Relaxed structures: Pnma PbCl2(001) on R-3m KLuS2(10-14)

4 cells of PbCl2(001) on 4 of KLuS2(10-14), with [1-10] along [20-2-1]; the film is strained by +1.6% and −3.4% in the plane and +1.1% along its normal. The learned potential PET-MAD placed the film on the substrate, for up to three pairs of terminations. DFT then relaxed up to 6 Å on each side of the interface, with the rest of the substrate held and the rest of the film rigid, and the same atoms of each slab alone.

The interface (64 Cl, 28 K, 28 Lu, 32 Pb and 56 S atoms), relaxed in r2SCAN+rVV10:
208
Lattice="0 8.5538 0 -15.7127 0 0 0 0 50.4" pbc="T T F"
S -13.745 0.157 6.734
S -9.817 0.157 6.734
S -5.889 0.157 6.734
S -1.961 0.157 6.734
K -15.706 6.213 6.735
K -11.777 6.213 6.735
K -7.849 6.213 6.735
K -3.921 6.213 6.735
S -13.745 3.73 7.112
S -9.817 3.73 7.112
S -5.889 3.73 7.112
S -1.961 3.73 7.112
Lu -11.784 1.848 7.155
Lu -7.856 1.848 7.155
Lu -3.927 1.848 7.155
Lu 0.001 1.848 7.155
S -15.711 1.951 9.731
S -11.783 1.951 9.731
S -7.854 1.951 9.731
S -3.926 1.951 9.731
Lu -13.748 3.833 9.797
Lu -9.82 3.833 9.797
Lu -5.892 3.833 9.797
Lu -1.964 3.833 9.797
K -13.746 8.043 9.791
K -9.818 8.043 9.791
K -5.89 8.043 9.791
K -1.961 8.043 9.791
S -11.784 5.646 9.98
S -7.855 5.646 9.98
S -3.927 5.646 9.98
S 0.001 5.646 9.98
S -13.749 3.783 12.507
S -9.82 3.783 12.507
S -5.892 3.783 12.507
S -1.964 3.783 12.507
K -11.784 1.338 12.7
K -7.856 1.338 12.7
K -3.928 1.338 12.7
K 0 1.338 12.7
Lu -11.784 5.615 12.7
Lu -7.856 5.615 12.7
Lu -3.928 5.615 12.7
Lu 0 5.615 12.7
S -13.749 7.447 12.891
S -9.82 7.447 12.891
S -5.892 7.447 12.891
S -1.964 7.447 12.891
S -11.784 5.587 15.392
S -7.856 5.587 15.392
S -3.928 5.587 15.392
S 0 5.587 15.392
K -13.749 3.142 15.584
K -9.82 3.142 15.584
K -5.892 3.142 15.584
K -1.964 3.142 15.584
Lu -13.749 7.419 15.584
Lu -9.82 7.419 15.584
Lu -5.892 7.419 15.584
Lu -1.964 7.419 15.584
S -11.784 0.697 15.776
S -7.856 0.697 15.776
S -3.928 0.697 15.776
S 0 0.697 15.776
S -13.749 7.391 18.276
S -9.82 7.391 18.276
S -5.892 7.391 18.276
S -1.964 7.391 18.276
Lu -11.784 0.669 18.468
Lu -7.856 0.669 18.468
Lu -3.928 0.669 18.468
Lu 0 0.669 18.468
K -11.784 4.946 18.468
K -7.856 4.946 18.468
K -3.928 4.946 18.468
K 0 4.946 18.468
S -13.749 2.501 18.66
S -9.82 2.501 18.66
S -5.892 2.501 18.66
S -1.964 2.501 18.66
S -11.773 0.632 21.176
S -7.847 0.649 21.169
S -3.933 0.647 21.154
S -0.016 0.624 21.163
Lu -13.744 2.418 21.335
Lu -9.803 2.47 21.34
K -1.985 6.74 21.282
Lu -1.988 2.44 21.356
Lu -5.89 2.485 21.381
S -15.704 4.284 21.425
K -9.821 6.78 21.422
K -5.882 6.771 21.37
S -11.799 4.299 21.513
S -7.847 4.345 21.529
S -3.925 4.282 21.548
K -13.737 6.77 21.46
S -13.825 2.422 23.979
S -9.758 2.492 23.957
Lu -0.032 4.315 23.97
S -5.88 2.521 24.065
S -1.943 2.46 24.137
Lu -11.81 4.168 24.133
K -3.884 0.024 24.187
Lu -7.826 4.326 24.173
Lu -3.886 4.362 24.242
S -1.914 6.043 24.214
K -7.924 0.16 24.404
S -5.898 6.199 24.445
K -15.689 8.432 24.383
K -11.837 0.097 24.514
S -9.902 6.066 24.564
S -13.737 5.842 24.776
Cl -11.581 3.192 26.692
Cl -7.674 4.673 26.907
Cl -3.962 4.047 26.968
Cl -3.457 7.419 26.961
Cl -15.345 1.035 27.066
Pb -6.231 7.187 27.255
Cl -8.233 1.473 27.421
Pb -14.242 3.822 27.413
Pb -10.404 5.754 27.367
Cl -11.967 8.298 27.494
Pb -2.491 1.567 27.562
Cl -0.264 6.251 27.595
Cl -4.992 1.027 28.957
Cl -1.056 3.337 29.117
Cl -12.865 5.472 29.098
Cl -8.755 7.294 29.106
Pb -2.55 5.825 29.164
Pb -14.421 8.029 29.206
Pb -10.381 1.223 29.311
Pb -6.841 3.206 29.273
Cl -5.53 6 29.64
Cl -13.364 2.198 29.791
Cl -9.56 4.003 29.814
Cl -1.688 0.038 29.91
Cl -7.559 0.97 31.372
Cl -11.399 7.383 31.431
Cl -3.612 3.038 31.475
Cl -15.376 5.221 31.489
Pb -4.571 0.327 32.018
Pb -0.643 2.465 32.018
Pb -12.427 4.604 32.018
Pb -8.499 6.742 32.018
Cl -10.816 2.031 32.192
Cl -6.888 4.169 32.192
Cl -2.96 6.308 32.192
Cl -14.745 8.446 32.192
Cl -2.147 0.622 33.62
Cl -13.931 2.76 33.62
Cl -10.003 4.899 33.62
Cl -6.075 7.037 33.62
Pb -12.327 0.198 33.797
Pb -8.399 2.337 33.797
Pb -4.471 4.475 33.797
Pb -0.543 6.614 33.797
Cl -5.433 1.728 34.392
Cl -1.505 3.866 34.392
Cl -13.29 6.005 34.392
Cl -9.362 8.143 34.392
Cl -15.246 0.649 36.009
Cl -11.318 2.788 36.009
Cl -7.389 4.926 36.009
Cl -3.461 7.065 36.009
Pb -2.505 1.266 36.595
Pb -14.29 3.405 36.595
Pb -10.362 5.543 36.595
Pb -6.434 7.681 36.595
Cl -8.033 1.707 36.769
Cl -4.105 3.845 36.769
Cl -0.176 5.984 36.769
Cl -11.961 8.122 36.769
Cl -4.936 0.971 38.2
Cl -1.007 3.109 38.2
Cl -12.792 5.248 38.2
Cl -8.864 7.386 38.2
Pb -10.453 1.399 38.379
Pb -6.525 3.537 38.379
Pb -2.596 5.676 38.379
Pb -14.381 7.814 38.379
Cl -13.403 1.997 38.943
Cl -9.474 4.136 38.943
Cl -5.546 6.274 38.943
Cl -1.618 8.413 38.943
Cl -7.604 0.999 40.602
Cl -3.676 3.137 40.602
Cl -15.461 5.276 40.602
Cl -11.533 7.414 40.602
Cl -14.828 0.006 41.347
Cl -10.899 2.144 41.347
Cl -6.971 4.283 41.347
Cl -3.043 6.421 41.347
Pb -4.649 0.345 41.393
Pb -0.721 2.484 41.393
Pb -12.505 4.622 41.393
Pb -8.577 6.761 41.393
Pb -12.364 0.209 42.834
Pb -8.436 2.348 42.834
Pb -4.508 4.486 42.834
Pb -0.58 6.625 42.834
Cl -2.248 0.705 42.979
Cl -14.033 2.843 42.979
Cl -10.104 4.982 42.979
Cl -6.176 7.12 42.979
Cl -5.601 1.935 43.603
Cl -1.673 4.073 43.603
Cl -13.458 6.212 43.603
Cl -9.53 8.35 43.603

The strained slab of Pnma PbCl2(001) alone (64 Cl and 32 Pb atoms), relaxed in r2SCAN+rVV10:
96
Lattice="0 8.5538 0 -15.7127 0 0 0 0 30.24" pbc="T T F"
Cl -15.428 0.876 6.716
Cl -11.501 3.016 6.717
Cl -7.573 5.155 6.718
Cl -3.643 7.292 6.716
Cl -8.147 1.783 7.341
Cl -4.218 3.92 7.341
Cl -0.291 6.059 7.34
Cl -12.075 8.199 7.339
Pb -2.548 1.29 7.481
Pb -14.335 3.428 7.481
Pb -10.406 5.567 7.482
Pb -6.476 7.706 7.482
Pb -10.552 1.425 8.932
Pb -6.624 3.563 8.933
Pb -2.696 5.702 8.932
Pb -14.48 7.84 8.932
Cl -5.005 1.083 8.97
Cl -1.078 3.221 8.97
Cl -12.863 5.358 8.969
Cl -8.933 7.497 8.969
Cl -13.507 2.08 9.709
Cl -9.579 4.219 9.709
Cl -5.651 6.357 9.71
Cl -1.723 8.495 9.71
Cl -7.533 0.959 11.362
Cl -3.605 3.097 11.361
Cl -15.389 5.236 11.362
Cl -11.461 7.374 11.362
Pb -4.594 0.362 11.939
Pb -0.666 2.5 11.939
Pb -12.451 4.639 11.939
Pb -8.522 6.777 11.939
Cl -10.84 2.066 12.113
Cl -6.912 4.204 12.113
Cl -2.983 6.342 12.113
Cl -14.768 8.481 12.113
Cl -2.17 0.657 13.541
Cl -13.954 2.795 13.541
Cl -10.026 4.934 13.541
Cl -6.098 7.072 13.541
Pb -12.35 0.233 13.718
Pb -8.422 2.372 13.718
Pb -4.494 4.51 13.718
Pb -0.566 6.649 13.718
Cl -5.457 1.763 14.313
Cl -1.528 3.901 14.313
Cl -13.313 6.04 14.313
Cl -9.385 8.178 14.313
Cl -15.269 0.684 15.93
Cl -11.341 2.823 15.93
Cl -7.413 4.961 15.93
Cl -3.485 7.099 15.93
Pb -2.529 1.301 16.516
Pb -14.313 3.439 16.516
Pb -10.385 5.578 16.516
Pb -6.457 7.716 16.516
Cl -8.056 1.742 16.69
Cl -4.128 3.88 16.69
Cl -0.2 6.019 16.69
Cl -11.984 8.157 16.69
Cl -4.959 1.006 18.121
Cl -1.031 3.144 18.121
Cl -12.815 5.283 18.121
Cl -8.887 7.421 18.121
Pb -10.476 1.434 18.3
Pb -6.548 3.572 18.3
Pb -2.62 5.711 18.3
Pb -14.404 7.849 18.3
Cl -13.426 2.032 18.864
Cl -9.498 4.171 18.864
Cl -5.569 6.309 18.864
Cl -1.641 8.448 18.864
Cl -7.628 1.034 20.523
Cl -3.7 3.172 20.523
Cl -15.484 5.311 20.523
Cl -11.556 7.449 20.523
Cl -14.851 0.041 21.269
Pb -4.672 0.38 21.314
Cl -10.922 2.179 21.269
Pb -0.744 2.519 21.314
Cl -6.994 4.318 21.269
Pb -12.528 4.657 21.314
Cl -3.066 6.456 21.269
Pb -8.6 6.796 21.314
Pb -12.387 0.244 22.755
Pb -8.459 2.383 22.755
Pb -4.531 4.521 22.755
Pb -0.603 6.66 22.755
Cl -2.271 0.74 22.9
Cl -14.056 2.878 22.9
Cl -10.128 5.017 22.9
Cl -6.199 7.155 22.9
Cl -5.625 1.97 23.524
Cl -1.696 4.108 23.524
Cl -13.481 6.247 23.524
Cl -9.553 8.385 23.524
